Relaxed surfaces of YRhGe (Pnma)

Miller indices refer to the conventional cell with roughly a = 6.9 Å, b = 4.3 Å, c = 7.6 Å. A slab's termination, or an adsorbate's site, needn't be the most stable one. Unless it was free, the lattice is the bulk crystal's, which may come from another functional.

A (201) slab (12 Ge, 12 Rh and 12 Y atoms), relaxed in RPBE with the first 14 atoms held:
36
Lattice="4.3488 0 0 0 16.8139 0 0 0 25.0086" pbc="T T F"
Ge 1.087 8.517 10.834
Ge 3.262 15.245 10.991
Y 3.262 10.515 11.521
Rh 3.262 7.477 11.728
Y 3.262 1.353 11.868
Ge 3.262 4.811 11.92
Rh 1.087 3.455 12.123
Rh 3.262 13.359 12.885
Ge 1.087 12.003 13.089
Y 1.087 15.461 13.141
Rh 1.087 9.337 13.28
Y 1.087 6.299 13.487
Ge 1.087 1.569 14.018
Ge 3.262 8.297 14.175
Ge 1.087 15.146 7.675
Y 3.262 0.495 8.342
Ge 3.262 11.82 8.547
Y 3.262 8.753 8.656
Rh 3.262 14.446 8.658
Rh 1.087 10.496 9.187
Ge 1.087 2.179 9.715
Rh 3.262 3.337 9.926
Y 1.087 5.469 9.932
Rh 1.087 16.319 10.035
Y 1.087 13.161 10.237
Y 3.262 3.653 14.772
Rh 3.262 0.495 14.974
Y 3.262 11.345 15.077
Rh 1.087 13.477 15.083
Ge 3.262 14.635 15.293
Rh 3.262 6.317 15.821
Rh 1.087 2.368 16.351
Y 1.087 8.061 16.353
Ge 1.087 4.994 16.462
Y 1.087 16.319 16.667
Ge 3.262 1.668 17.333

A (201) slab (12 Ge, 12 Rh and 12 Y atoms), relaxed in RPBE with the first 18 atoms held:
36
Lattice="4.3488 0 0 0 16.8139 0 0 0 25.0086" pbc="T T F"
Ge 1.087 15.146 6.425
Y 3.262 0.495 7.092
Ge 3.262 11.82 7.297
Y 3.262 8.753 7.406
Rh 3.262 14.446 7.408
Rh 1.087 10.496 7.937
Ge 1.087 2.179 8.465
Rh 3.262 3.337 8.676
Y 1.087 5.469 8.682
Rh 1.087 16.319 8.785
Y 1.087 13.161 8.987
Ge 1.087 8.517 9.584
Ge 3.262 15.245 9.741
Y 3.262 10.515 10.271
Rh 3.262 7.477 10.478
Y 3.262 1.353 10.618
Ge 3.262 4.811 10.67
Rh 1.087 3.455 10.873
Rh 3.262 13.33 11.653
Ge 1.087 12 11.82
Y 1.087 15.485 11.863
Rh 1.087 9.391 12.135
Y 1.087 6.315 12.169
Ge 1.087 1.613 12.732
Ge 3.262 8.394 12.959
Y 3.262 3.677 13.511
Rh 3.262 0.519 13.688
Y 3.262 11.389 13.842
Rh 1.087 13.507 13.806
Ge 3.262 14.665 14.019
Rh 3.262 6.343 14.54
Rh 1.087 2.384 15.074
Y 1.087 8.074 15.087
Ge 1.087 5.019 15.181
Y 1.087 16.344 15.394
Ge 3.262 1.683 16.057

A (201) slab with O added as an adsorbate (24 Ge, 1 O, 24 Rh and 24 Y atoms), relaxed in RPBE with the first 36 atoms held:
73
Lattice="8.6977 0 0 0 16.8139 0 0 0 25.0086" pbc="T T F"
Ge 1.087 15.146 6.425
Ge 5.436 15.146 6.425
Y 3.262 0.495 7.092
Y 7.61 0.495 7.092
Ge 3.262 11.82 7.297
Ge 7.61 11.82 7.297
Y 3.262 8.753 7.406
Y 7.61 8.753 7.406
Rh 3.262 14.446 7.408
Rh 7.61 14.446 7.408
Rh 1.087 10.496 7.937
Rh 5.436 10.496 7.937
Ge 1.087 2.179 8.465
Ge 5.436 2.179 8.465
Rh 3.262 3.337 8.676
Rh 7.61 3.337 8.676
Y 1.087 5.469 8.682
Y 5.436 5.469 8.682
Rh 1.087 16.319 8.785
Rh 5.436 16.319 8.785
Y 1.087 13.161 8.987
Y 5.436 13.161 8.987
Ge 1.087 8.517 9.584
Ge 5.436 8.517 9.584
Ge 3.262 15.245 9.741
Ge 7.61 15.245 9.741
Y 3.262 10.515 10.271
Y 7.61 10.515 10.271
Rh 3.262 7.477 10.478
Rh 7.61 7.477 10.478
Y 3.262 1.353 10.618
Y 7.61 1.353 10.618
Ge 3.262 4.811 10.67
Ge 7.61 4.811 10.67
Rh 1.087 3.455 10.873
Rh 5.436 3.455 10.873
Rh 3.262 13.376 11.647
Rh 7.61 13.33 11.651
Ge 1.117 12.02 11.824
Ge 5.406 12.019 11.824
Y 1.085 15.484 11.872
Y 5.439 15.484 11.872
Y 1.04 6.334 12.197
Y 5.483 6.334 12.197
Rh 1.068 9.442 12.281
Rh 5.454 9.439 12.277
Ge 1.078 1.62 12.735
Ge 5.444 1.62 12.735
Ge 3.261 8.309 12.759
Ge 7.61 8.376 13.101
Y 3.261 3.66 13.519
Y 7.61 3.71 13.537
Rh 3.262 0.505 13.688
Rh 7.61 0.511 13.7
Y 7.611 11.407 13.783
Rh 1.085 13.523 13.813
Rh 5.438 13.522 13.813
Y 3.261 11.247 13.966
Ge 3.262 14.649 14.032
Ge 7.61 14.679 14.03
Rh 3.261 6.293 14.449
Rh 7.61 6.345 14.602
Rh 1.083 2.39 15.077
Rh 5.44 2.39 15.077
Y 1.45 8.311 15.115
Y 5.073 8.309 15.115
Ge 1.078 5.097 15.187
Ge 5.444 5.097 15.187
Y 1.095 16.361 15.395
Y 5.427 16.362 15.395
O 3.262 9.588 15.48
Ge 3.261 1.705 16.055
Ge 7.61 1.7 16.062

A (201) slab (24 Ge, 24 Rh and 24 Y atoms), relaxed in RPBE with the first 36 atoms held:
72
Lattice="8.6977 0 0 0 16.8139 0 0 0 25.0086" pbc="T T F"
Ge 1.087 15.146 6.425
Ge 5.436 15.146 6.425
Y 3.262 0.495 7.092
Y 7.61 0.495 7.092
Ge 3.262 11.82 7.297
Ge 7.61 11.82 7.297
Y 3.262 8.753 7.406
Y 7.61 8.753 7.406
Rh 3.262 14.446 7.408
Rh 7.61 14.446 7.408
Rh 1.087 10.496 7.937
Rh 5.436 10.496 7.937
Ge 1.087 2.179 8.465
Ge 5.436 2.179 8.465
Rh 3.262 3.337 8.676
Rh 7.61 3.337 8.676
Y 1.087 5.469 8.682
Y 5.436 5.469 8.682
Rh 1.087 16.319 8.785
Rh 5.436 16.319 8.785
Y 1.087 13.161 8.987
Y 5.436 13.161 8.987
Ge 1.087 8.517 9.584
Ge 5.436 8.517 9.584
Ge 3.262 15.245 9.741
Ge 7.61 15.245 9.741
Y 3.262 10.515 10.271
Y 7.61 10.515 10.271
Rh 3.262 7.477 10.478
Rh 7.61 7.477 10.478
Y 3.262 1.353 10.618
Y 7.61 1.353 10.618
Ge 3.262 4.811 10.67
Ge 7.61 4.811 10.67
Rh 1.087 3.455 10.873
Rh 5.436 3.455 10.873
Rh 3.262 13.332 11.651
Rh 7.61 13.333 11.652
Ge 1.087 12.002 11.82
Ge 5.437 12.002 11.82
Y 1.088 15.483 11.864
Y 5.435 15.483 11.864
Rh 1.087 9.4 12.138
Rh 5.436 9.399 12.137
Y 1.087 6.321 12.167
Y 5.436 6.321 12.167
Ge 1.087 1.613 12.734
Ge 5.436 1.613 12.734
Ge 3.261 8.398 12.959
Ge 7.61 8.399 12.96
Y 3.261 3.679 13.509
Y 7.611 3.68 13.507
Rh 3.262 0.517 13.691
Rh 7.61 0.515 13.692
Y 3.262 11.386 13.838
Y 7.61 11.386 13.839
Rh 1.087 13.509 13.808
Rh 5.436 13.509 13.807
Ge 3.262 14.665 14.021
Ge 7.61 14.666 14.019
Rh 3.262 6.342 14.54
Rh 7.61 6.339 14.539
Rh 1.086 2.386 15.077
Rh 5.437 2.386 15.077
Y 1.086 8.08 15.082
Y 5.437 8.08 15.082
Ge 1.088 5.017 15.182
Ge 5.435 5.017 15.182
Y 1.089 16.344 15.391
Y 5.434 16.344 15.391
Ge 3.262 1.686 16.057
Ge 7.61 1.688 16.057
